Relaxed surfaces of ZrSe2 (P-3m1)

Miller indices refer to the conventional cell with roughly a = 3.8 Å, c = 6.1 Å. A slab's termination, or an adsorbate's site, needn't be the most stable one. Unless it was free, the lattice is the bulk crystal's, which may come from another functional.

A (0001) slab (6 Se and 3 Zr atoms), relaxed in r2SCAN+rVV10:
9
Lattice="3.7883 0 0 -1.8941 3.2807 0 0 0 30.5038" pbc="T T F"
Se 1.894 1.094 7.498
Zr 0 0 9.063
Se 0 2.187 10.631
Se 1.894 1.094 13.685
Zr 0 0 15.252
Se 0 2.187 16.819
Se 1.894 1.094 19.873
Zr 0 0 21.441
Se 0 2.187 23.006
